Relaxed structures: Pca21 HfO2(100) on Pca21 ZrO2(100)

1 cell of HfO2(100) on 1 of ZrO2(100), with [010] along [010]; the film is strained by +1.0% and +1.0% in the plane and −0.5% along its normal. The learned potential PET-MAD placed the film on the substrate, for up to three pairs of terminations. DFT then relaxed up to 6 Å on each side of the interface, with the rest of the substrate held and the rest of the film rigid, and the same atoms of each slab alone.

The strained slab of Pca21 HfO2(100) alone (14 Hf and 28 O atoms), relaxed in r2SCAN+rVV10:
42
Lattice="5.0641 0 0 0 5.0854 0 0 0 32" pbc="T T F"
O 5.047 3.874 7.133
O 2.573 1.165 7.331
Hf 3.853 2.592 8.059
Hf 1.241 5.059 8.228
O 2.324 3.499 8.917
O 4.983 1.313 9.144
O 4.952 3.832 9.7
O 2.288 0.866 10.035
Hf 1.204 2.551 10.624
Hf 3.854 5.061 10.937
O 2.848 3.322 11.518
O 0.162 1.269 11.914
O 0.18 3.799 12.242
O 2.867 0.739 12.698
Hf 3.875 2.537 13.234
Hf 1.176 5.08 13.568
O 2.181 3.276 14.103
O 4.867 1.269 14.612
O 4.866 3.811 14.789
O 2.18 0.733 15.3
Hf 1.177 2.538 15.833
Hf 3.875 5.08 16.168
O 2.869 3.28 16.703
O 0.183 1.27 17.211
O 0.184 3.813 17.388
O 2.867 0.739 17.896
Hf 3.875 2.537 18.432
Hf 1.176 5.08 18.767
O 2.181 3.276 19.301
O 4.879 1.257 19.757
O 4.886 3.808 20.088
O 2.212 0.783 20.481
Hf 1.196 2.51 21.064
Hf 3.847 5.084 21.379
O 2.743 3.421 21.983
O 0.091 1.288 22.301
O 0.064 3.846 22.863
O 2.727 0.95 23.093
Hf 3.817 2.501 23.781
Hf 1.21 0.023 23.95
O 2.484 3.696 24.696
O 0.007 1.307 24.876
